Relaxed surfaces of MoGaAl (Cmcm)

Miller indices refer to the conventional cell with roughly a = 3.6 Å, b = 13.8 Å, c = 3.6 Å. A slab's termination, or an adsorbate's site, needn't be the most stable one. Unless it was free, the lattice is the bulk crystal's, which may come from another functional.

A (010) slab (4 Al, 4 Ga and 4 Mo atoms), relaxed in r2SCAN:
12
Lattice="3.6217 0 0 0 3.6861 0 0 0 26.2597" pbc="T T F"
Al 0 0.922 7.301
Mo 1.811 2.765 7.746
Ga 1.811 0.922 9.746
Ga 0 2.765 9.741
Mo 0 0.922 11.827
Al 1.811 2.765 12.228
Al 1.811 0.922 14.032
Mo 0 2.765 14.432
Ga 0 0.922 16.518
Ga 1.811 2.765 16.514
Mo 1.811 0.922 18.514
Al 0 2.765 18.959

A (010) slab with H added as an adsorbate (8 Al, 8 Ga, 1 H and 8 Mo atoms), relaxed in r2SCAN with the first 16 atoms held:
25
Lattice="3.6217 3.6861 0 -3.6217 3.6861 0 0 0 26.2597" pbc="T T F"
Al 0 0.922 6.051
Al 0 4.608 6.051
Mo -1.811 2.765 6.496
Mo 1.811 2.765 6.496
Ga 0 2.765 8.491
Ga -1.811 4.608 8.496
Ga 1.811 4.608 8.496
Ga 0 6.451 8.491
Mo 0 0.922 10.577
Mo 0 4.608 10.577
Al -1.811 2.765 10.978
Al 1.811 2.765 10.978
Al -1.811 4.608 12.782
Al 1.811 4.608 12.782
Mo 0 2.765 13.182
Mo 0 6.451 13.182
Ga -0.005 0.921 15.285
Ga -1.811 2.761 15.289
Ga 1.811 2.769 15.29
Ga 0.005 4.607 15.285
Mo 1.811 4.609 17.246
Mo -1.811 4.607 17.31
Al 0.001 2.765 17.796
Al -0.001 6.451 17.796
H -1.811 4.608 19.052

A (010) slab with H added as an adsorbate (8 Al, 8 Ga, 1 H and 8 Mo atoms), relaxed in r2SCAN with the first 16 atoms held:
25
Lattice="3.6217 3.6861 0 -3.6217 3.6861 0 0 0 26.2597" pbc="T T F"
Al 0 0.922 6.051
Al 0 4.608 6.051
Mo -1.811 2.765 6.496
Mo 1.811 2.765 6.496
Ga 0 2.765 8.491
Ga -1.811 4.608 8.496
Ga 1.811 4.608 8.496
Ga 0 6.451 8.491
Mo 0 0.922 10.577
Mo 0 4.608 10.577
Al -1.811 2.765 10.978
Al 1.811 2.765 10.978
Al -1.811 4.608 12.782
Al 1.811 4.608 12.782
Mo 0 2.765 13.182
Mo 0 6.451 13.182
Ga 0 0.922 15.24
Ga -1.811 2.765 15.248
Ga 1.811 2.765 15.248
Ga 0 4.608 15.247
Mo -1.877 4.608 17.27
Mo 1.877 4.608 17.27
Al 0 2.88 17.748
Al 0 6.335 17.748
H 0 0.922 18.26
